Relaxed structures from a DFT study of interstitial Ni at the Ga core of the 30° Shockley partial in GaAs (F-43m)

They can include metastable forms and reference structures, such as a clean host or a free molecule. Learned potentials proposed many of the starting structures, and made any amorphous part.

The defect in the perfect supercell (As288Ga288Ni, charge +2, net moment 1.1 μB), relaxed in r2SCAN:
577
Lattice="20.8284 -19.6372 0 20.8284 19.6372 0 0 0 16.0337" pbc="T T T"
As 20.829 -17.182 0.002
Ga 23.147 -16.365 0.002
As 16.202 -13.89 0.002
As 23.143 -13.911 0.001
Ga 18.52 -13.082 0.003
Ga 25.458 -13.097 0.002
As 11.57 -10.631 -0.001
As 18.516 -10.63 0.001
As 25.455 -10.643 0.001
Ga 13.884 -9.813 0.001
Ga 20.831 -9.817 0.001
Ga 27.769 -9.832 0.001
As 13.885 -7.36 0
As 20.829 -7.363 0
As 27.765 -7.377 0
Ga 30.079 -6.575 0.001
Ga 9.255 -6.544 0
Ga 16.2 -6.545 0
Ga 23.143 -6.548 0.001
As 9.256 -4.09 0
As 16.2 -4.091 0
As 23.143 -4.092 -0.001
As 30.07 -4.119 0.003
As 37.036 -4.116 0.008
Ga 4.628 -3.275 0.001
Ga 11.571 -3.274 0.001
Ga 18.514 -3.275 0
Ga 25.455 -3.276 0.002
Ga 32.386 -3.333 0.01
As 32.349 -0.868 0.022
As 4.628 -0.82 0.001
As 11.571 -0.82 0.001
As 18.515 -0.82 -0.001
As 25.454 -0.82 0.001
As 39.344 -0.823 0.009
Ga 0.008 0.001 0.004
Ga 6.943 -0.003 0.001
Ga 13.886 -0.004 0.001
Ga 20.828 -0.002 0
Ga 27.762 0.006 0.008
Ga 34.767 0.053 0.03
As 13.886 2.45 0
As 6.943 2.451 0.001
As 20.828 2.452 0
As 27.765 2.459 0
As 34.721 2.488 0.008
Ga 9.258 3.267 0.001
Ga 16.2 3.266 0.001
Ga 23.139 3.273 0
Ga 30.066 3.299 0.003
Ga 37.04 3.3 0.015
As 9.257 5.721 0.001
As 16.201 5.721 0.001
As 23.141 5.727 0
As 30.08 5.746 0.002
Ga 11.572 6.535 0.001
Ga 18.514 6.538 0.001
Ga 25.452 6.548 0
Ga 32.398 6.554 -0.001
As 11.572 8.989 0.001
As 18.515 8.993 0.001
As 25.455 9.002 0
Ga 13.886 9.801 0.002
Ga 20.827 9.813 0.001
Ga 27.767 9.823 0.001
As 13.887 12.256 0.003
As 20.828 12.27 0.001
As 27.769 12.276 0.001
Ga 16.203 13.065 0.005
Ga 23.142 13.088 0.001
As 23.142 15.544 0.001
Ga 18.517 16.354 -0.001
Ga 19.677 -16.361 2.008
As 19.672 -13.907 2.006
As 26.614 -13.913 2.005
Ga 15.045 -13.078 2.009
Ga 21.988 -13.092 2.006
As 15.043 -10.627 2.005
As 21.986 -10.637 2.005
As 28.928 -10.645 2.005
Ga 10.412 -9.814 2.005
Ga 17.358 -9.814 2.006
Ga 24.301 -9.822 2.005
As 10.413 -7.361 2.004
As 17.357 -7.361 2.004
As 24.3 -7.366 2.004
As 31.241 -7.378 2.006
Ga 26.614 -6.552 2.005
Ga 33.556 -6.571 2.009
Ga 12.727 -6.544 2.005
Ga 19.672 -6.546 2.005
As 5.784 -4.09 2.005
As 12.728 -4.091 2.004
As 19.672 -4.092 2.004
As 26.614 -4.093 2.004
As 33.556 -4.113 2.013
Ga 8.099 -3.274 2.005
Ga 15.043 -3.274 2.005
Ga 21.985 -3.275 2.005
Ga 28.928 -3.282 2.008
Ga 35.867 -3.296 2.002
As 1.158 -0.82 2.008
As 8.099 -0.82 2.005
As 15.044 -0.821 2.004
As 21.986 -0.82 2.004
As 28.939 -0.821 1.997
As 35.865 -0.835 2.011
Ga 3.473 -0.001 2.006
Ga 10.414 -0.003 2.005
Ga 17.357 -0.004 2.005
Ga 24.296 0.001 2.006
Ga 38.184 0.006 2.007
As 3.472 2.453 2.006
As 10.415 2.451 2.005
As 17.358 2.45 2.004
As 24.297 2.455 2.004
As 31.244 2.489 2.002
As 38.187 2.459 2.009
Ga 5.788 3.269 2.006
Ga 12.729 3.266 2.005
Ga 19.67 3.269 2.005
Ga 26.607 3.277 2.006
Ga 33.562 3.297 2.02
As 12.729 5.72 2.005
As 19.671 5.723 2.005
As 26.611 5.731 2.004
As 33.557 5.745 2.006
Ga 8.101 6.537 2.006
Ga 15.043 6.535 2.006
Ga 21.983 6.544 2.005
Ga 28.921 6.556 2.008
As 15.044 8.99 2.006
As 21.985 8.999 2.005
As 28.925 9.008 2.006
Ga 10.414 9.804 2.006
Ga 17.358 9.806 2.007
Ga 24.297 9.818 2.005
As 17.36 12.261 2.01
As 24.299 12.273 2.005
Ga 19.671 13.086 2.005
Ga 26.612 13.092 2.005
As 19.671 15.543 2.006
Ga 21.987 16.361 2.006
Ga 31.235 0.051 2.056
As 20.83 -17.182 4.01
Ga 23.145 -16.365 4.01
As 16.201 -13.904 4.01
As 23.144 -13.91 4.009
Ga 18.516 -13.088 4.01
Ga 25.458 -13.095 4.01
As 11.57 -10.629 4.009
As 18.515 -10.634 4.009
As 25.457 -10.64 4.009
Ga 13.884 -9.813 4.01
Ga 20.829 -9.819 4.009
Ga 27.771 -9.826 4.009
As 13.885 -7.36 4.009
As 20.829 -7.364 4.008
As 27.77 -7.369 4.009
Ga 30.084 -6.557 4.009
Ga 9.255 -6.544 4.008
Ga 16.2 -6.545 4.009
Ga 23.142 -6.549 4.009
As 9.256 -4.09 4.009
As 16.2 -4.091 4.008
As 23.143 -4.093 4.008
As 30.083 -4.099 4.01
As 37.027 -4.097 4.009
Ga 4.628 -3.274 4.01
Ga 11.571 -3.274 4.009
Ga 18.514 -3.275 4.009
Ga 25.455 -3.276 4.009
Ga 32.394 -3.284 4.011
As 4.627 -0.819 4.01
As 11.571 -0.82 4.009
As 18.516 -0.82 4.008
As 25.461 -0.82 4.005
As 32.406 -0.824 4.019
As 39.339 -0.82 4.009
Ga -0.001 0.001 4.009
Ga 6.943 -0.002 4.01
Ga 13.886 -0.004 4.009
Ga 20.829 -0.002 4.009
Ga 27.772 0.002 4.008
Ga 34.713 0.008 4.016
As 13.886 2.45 4.009
As 6.943 2.452 4.009
As 20.828 2.452 4.008
As 27.77 2.456 4.007
As 34.717 2.46 4.012
Ga 9.258 3.267 4.01
Ga 16.2 3.266 4.009
Ga 23.139 3.272 4.009
Ga 30.078 3.286 4.017
Ga 37.031 3.281 4.013
As 9.258 5.722 4.009
As 16.201 5.72 4.009
As 23.141 5.727 4.008
As 30.083 5.738 4.01
Ga 11.572 6.536 4.01
Ga 18.514 6.538 4.009
Ga 25.453 6.547 4.009
Ga 32.396 6.556 4.012
As 11.572 8.991 4.01
As 18.516 8.993 4.011
As 25.455 9.002 4.009
Ga 13.886 9.805 4.011
Ga 20.827 9.815 4.009
Ga 27.767 9.824 4.01
As 13.887 12.261 4.013
As 20.828 12.271 4.01
As 27.769 12.277 4.009
Ga 16.199 13.081 4.01
Ga 23.142 13.089 4.01
As 23.142 15.545 4.01
Ga 18.513 16.361 4.009
Ga 19.675 -16.362 6.014
As 19.673 -13.908 6.013
As 26.615 -13.913 6.013
Ga 15.042 -13.085 6.013
Ga 21.988 -13.092 6.014
As 15.042 -10.632 6.013
As 21.986 -10.637 6.013
As 28.929 -10.642 6.013
Ga 10.411 -9.812 6.013
Ga 17.357 -9.817 6.013
Ga 24.3 -9.822 6.013
As 10.413 -7.36 6.013
As 17.357 -7.363 6.012
As 24.299 -7.366 6.012
As 31.242 -7.372 6.013
Ga 26.613 -6.552 6.013
Ga 33.555 -6.556 6.014
Ga 12.727 -6.543 6.013
Ga 19.671 -6.547 6.013
As 5.784 -4.09 6.013
As 12.728 -4.09 6.013
As 19.672 -4.092 6.012
As 26.613 -4.095 6.012
As 33.556 -4.096 6.013
Ga 8.099 -3.274 6.013
Ga 15.042 -3.274 6.013
Ga 21.985 -3.275 6.012
Ga 28.924 -3.278 6.013
Ga 35.869 -3.278 6.013
As 1.153 -0.819 6.014
As 8.099 -0.82 6.014
As 15.043 -0.821 6.013
As 21.99 -0.82 6.012
As 28.927 -0.821 6.011
As 35.875 -0.821 6.011
Ga 3.47 -0.001 6.014
Ga 10.414 -0.004 6.014
Ga 17.357 -0.004 6.013
Ga 24.303 0 6.012
Ga 31.235 0.003 6.016
Ga 38.187 0.003 6.015
As 3.472 2.454 6.014
As 10.415 2.451 6.013
As 17.358 2.45 6.013
As 24.299 2.454 6.012
As 31.242 2.458 6.013
As 38.188 2.457 6.013
Ga 5.787 3.27 6.014
Ga 12.729 3.266 6.013
Ga 19.67 3.268 6.012
Ga 26.61 3.275 6.012
Ga 33.553 3.282 6.013
As 12.73 5.72 6.013
As 19.672 5.723 6.013
As 26.612 5.729 6.012
As 33.556 5.734 6.012
Ga 8.101 6.539 6.014
Ga 15.044 6.535 6.013
Ga 21.983 6.544 6.013
Ga 28.922 6.554 6.013
As 15.045 8.99 6.013
As 21.985 8.999 6.013
As 28.926 9.007 6.013
Ga 10.415 9.809 6.013
Ga 17.357 9.81 6.013
Ga 24.297 9.818 6.013
As 17.357 12.267 6.013
As 24.299 12.273 6.013
Ga 19.67 13.087 6.014
Ga 26.612 13.093 6.013
As 19.669 15.544 6.014
Ga 21.984 16.362 6.014
As 20.83 -17.182 8.017
Ga 23.145 -16.365 8.018
As 16.201 -13.904 8.016
As 23.144 -13.91 8.017
Ga 18.516 -13.088 8.017
Ga 25.459 -13.095 8.018
As 11.57 -10.629 8.015
As 18.515 -10.634 8.017
As 25.457 -10.64 8.017
Ga 13.884 -9.813 8.016
Ga 20.829 -9.819 8.017
Ga 27.771 -9.826 8.017
As 13.885 -7.36 8.016
As 20.829 -7.364 8.016
As 27.77 -7.37 8.016
Ga 30.084 -6.558 8.017
Ga 9.255 -6.544 8.017
Ga 16.199 -6.545 8.017
Ga 23.142 -6.549 8.017
As 9.256 -4.09 8.017
As 16.2 -4.091 8.016
As 23.143 -4.093 8.016
As 30.083 -4.099 8.014
As 37.027 -4.098 8.016
Ga 4.627 -3.274 8.018
Ga 11.571 -3.274 8.017
Ga 18.514 -3.275 8.017
Ga 25.455 -3.276 8.016
Ga 32.394 -3.284 8.016
As 4.626 -0.819 8.018
As 11.571 -0.82 8.017
As 18.515 -0.821 8.016
As 25.46 -0.82 8.018
As 32.404 -0.824 8.013
As 39.34 -0.82 8.019
Ga -0.001 0 8.02
Ga 6.942 -0.003 8.018
Ga 13.886 -0.004 8.017
Ga 20.828 -0.002 8.015
Ga 27.771 0.002 8.016
Ga 34.711 0.008 8.005
As 13.886 2.45 8.017
As 6.943 2.452 8.018
As 20.828 2.452 8.016
As 27.77 2.456 8.017
As 34.717 2.46 8.012
Ga 9.258 3.267 8.018
Ga 16.2 3.266 8.017
Ga 23.139 3.272 8.015
Ga 30.078 3.285 8.01
Ga 37.031 3.281 8.014
As 9.258 5.722 8.017
As 16.201 5.72 8.017
As 23.141 5.727 8.016
As 30.083 5.737 8.015
Ga 11.572 6.536 8.017
Ga 18.514 6.538 8.016
Ga 25.453 6.547 8.016
Ga 32.396 6.556 8.014
As 11.572 8.991 8.016
As 18.516 8.993 8.015
As 25.455 9.002 8.016
Ga 13.886 9.804 8.016
Ga 20.827 9.815 8.017
Ga 27.767 9.823 8.016
As 13.887 12.261 8.014
As 20.828 12.271 8.017
As 27.769 12.277 8.017
Ga 16.199 13.081 8.017
Ga 23.142 13.089 8.017
As 23.141 15.545 8.017
Ga 18.513 16.36 8.019
Ga 19.677 -16.361 10.02
As 19.672 -13.907 10.021
As 26.614 -13.914 10.021
Ga 15.044 -13.079 10.018
Ga 21.988 -13.092 10.021
As 15.043 -10.628 10.02
As 21.986 -10.637 10.021
As 28.927 -10.645 10.021
Ga 10.412 -9.815 10.021
Ga 17.358 -9.815 10.021
Ga 24.301 -9.822 10.021
As 10.413 -7.361 10.021
As 17.357 -7.361 10.02
As 24.3 -7.366 10.02
As 31.241 -7.378 10.019
Ga 26.613 -6.552 10.02
Ga 33.556 -6.572 10.018
Ga 12.727 -6.544 10.021
Ga 19.671 -6.546 10.021
As 5.784 -4.09 10.021
As 12.728 -4.091 10.021
As 19.672 -4.092 10.02
As 26.613 -4.094 10.02
As 33.557 -4.115 10.012
Ga 8.099 -3.274 10.022
Ga 15.043 -3.275 10.021
Ga 21.985 -3.275 10.02
Ga 28.927 -3.282 10.017
Ga 35.868 -3.298 10.024
As 1.156 -0.82 10.022
As 8.099 -0.82 10.021
As 15.044 -0.821 10.021
As 21.984 -0.82 10.02
As 28.935 -0.822 10.025
As 35.867 -0.837 10.004
Ga 3.472 -0.001 10.023
Ga 10.414 -0.004 10.022
Ga 17.357 -0.004 10.021
Ga 24.295 0 10.018
Ga 31.232 0.048 9.979
Ga 38.185 0.005 10.022
As 3.472 2.453 10.022
As 10.415 2.45 10.021
As 17.358 2.45 10.021
As 24.297 2.455 10.019
As 31.244 2.487 10.024
As 38.187 2.458 10.018
Ga 5.787 3.269 10.022
Ga 12.729 3.266 10.021
Ga 19.67 3.268 10.02
Ga 26.606 3.277 10.017
Ga 33.561 3.296 10.006
As 12.729 5.72 10.021
As 19.671 5.723 10.021
As 26.611 5.731 10.02
As 33.557 5.744 10.018
Ga 8.101 6.537 10.022
Ga 15.043 6.535 10.021
Ga 21.983 6.543 10.02
Ga 28.921 6.556 10.017
As 15.044 8.99 10.02
As 21.985 8.998 10.021
As 28.925 9.008 10.02
Ga 10.414 9.803 10.021
Ga 17.358 9.805 10.019
Ga 24.297 9.818 10.021
As 17.36 12.261 10.017
As 24.299 12.273 10.021
Ga 19.671 13.086 10.022
Ga 26.612 13.092 10.021
As 19.671 15.544 10.022
Ga 21.986 16.361 10.022
As 20.829 -17.182 12.025
Ga 23.146 -16.366 12.027
As 16.203 -13.89 12.024
As 23.143 -13.911 12.025
Ga 18.521 -13.082 12.025
Ga 25.458 -13.098 12.026
As 11.57 -10.631 12.025
As 18.516 -10.63 12.025
As 25.455 -10.643 12.025
Ga 13.884 -9.813 12.025
Ga 20.831 -9.817 12.025
Ga 27.769 -9.832 12.026
As 13.885 -7.361 12.025
As 20.829 -7.363 12.025
As 27.765 -7.377 12.024
Ga 30.079 -6.575 12.025
Ga 9.255 -6.544 12.025
Ga 16.2 -6.545 12.025
Ga 23.143 -6.548 12.025
As 9.256 -4.09 12.025
As 16.2 -4.091 12.025
As 23.142 -4.093 12.024
As 30.07 -4.119 12.021
As 37.036 -4.118 12.017
Ga 4.628 -3.275 12.026
Ga 11.571 -3.274 12.026
Ga 18.514 -3.275 12.025
Ga 25.455 -3.276 12.023
Ga 32.387 -3.336 12.017
As 32.359 -0.872 12.005
As 4.628 -0.82 12.026
As 11.571 -0.82 12.025
As 18.515 -0.821 12.025
As 25.452 -0.82 12.022
As 39.338 -0.822 12.024
Ga 0.005 0.001 12.027
Ga 6.943 -0.003 12.027
Ga 13.886 -0.004 12.025
Ga 20.827 -0.002 12.025
Ga 27.759 0.007 12.014
Ga 34.786 0.054 11.992
As 13.886 2.45 12.025
As 6.943 2.451 12.026
As 20.828 2.452 12.025
As 27.764 2.459 12.023
As 34.723 2.489 12.015
Ga 9.258 3.267 12.026
Ga 16.2 3.266 12.025
Ga 23.139 3.273 12.024
Ga 30.066 3.297 12.022
Ga 37.041 3.301 12.013
As 9.257 5.721 12.026
As 16.201 5.721 12.025
As 23.141 5.727 12.025
As 30.08 5.745 12.023
Ga 11.572 6.534 12.026
Ga 18.514 6.538 12.025
Ga 25.452 6.548 12.024
Ga 32.397 6.554 12.025
As 11.571 8.989 12.025
As 18.515 8.993 12.025
As 25.455 9.002 12.025
Ga 13.886 9.801 12.025
Ga 20.827 9.813 12.025
Ga 27.767 9.823 12.025
As 13.887 12.256 12.024
As 20.828 12.269 12.025
As 27.769 12.276 12.025
Ga 16.203 13.063 12.022
Ga 23.142 13.088 12.026
As 23.142 15.544 12.026
Ga 18.517 16.354 12.03
Ga 19.688 -16.351 14.031
As 19.675 -13.9 14.03
As 26.614 -13.914 14.03
Ga 15.04 -13.083 14.03
Ga 21.991 -13.089 14.031
As 15.041 -10.631 14.029
As 21.986 -10.635 14.03
As 28.927 -10.646 14.03
Ga 10.412 -9.814 14.029
Ga 17.357 -9.816 14.03
Ga 24.301 -9.823 14.03
As 10.413 -7.361 14.029
As 17.357 -7.362 14.029
As 24.298 -7.367 14.029
As 31.241 -7.381 14.03
Ga 26.611 -6.556 14.03
Ga 33.557 -6.575 14.031
Ga 12.727 -6.544 14.03
Ga 19.671 -6.547 14.03
As 5.785 -4.091 14.03
As 12.728 -4.09 14.029
As 19.672 -4.092 14.029
As 26.608 -4.098 14.029
As 33.557 -4.114 14.03
Ga 8.099 -3.274 14.03
Ga 15.042 -3.274 14.03
Ga 21.985 -3.275 14.029
Ga 28.926 -3.301 14.029
Ga 35.887 -3.333 14.029
As 35.937 -0.87 14.023
As 1.156 -0.821 14.031
As 8.1 -0.82 14.03
As 15.043 -0.821 14.029
As 21.986 -0.82 14.029
As 28.891 -0.84 14.025
Ni 33.545 -0.65 14.018
Ga 3.473 -0.002 14.031
Ga 10.415 -0.004 14.03
Ga 17.357 -0.004 14.03
Ga 24.297 0.001 14.029
Ga 31.146 0.055 14.044
Ga 38.255 0.062 14.037
As 3.472 2.453 14.031
As 10.415 2.45 14.03
As 17.357 2.451 14.029
As 24.296 2.455 14.029
As 31.224 2.491 14.03
As 38.185 2.495 14.031
Ga 5.787 3.268 14.031
Ga 12.729 3.266 14.03
Ga 19.67 3.269 14.029
Ga 26.606 3.278 14.029
Ga 33.554 3.274 14.029
As 12.729 5.72 14.03
As 19.671 5.723 14.03
As 26.611 5.731 14.029
As 33.554 5.73 14.029
Ga 8.1 6.536 14.031
Ga 15.043 6.535 14.03
Ga 21.983 6.543 14.029
Ga 28.921 6.557 14.029
As 15.044 8.989 14.03
As 21.985 8.998 14.03
As 28.925 9.009 14.029
Ga 10.414 9.801 14.03
Ga 17.358 9.805 14.03
Ga 24.297 9.818 14.03
As 17.359 12.26 14.03
As 24.299 12.273 14.03
Ga 19.672 13.082 14.031
Ga 26.612 13.092 14.03
As 19.674 15.54 14.031
Ga 21.988 16.36 14.031
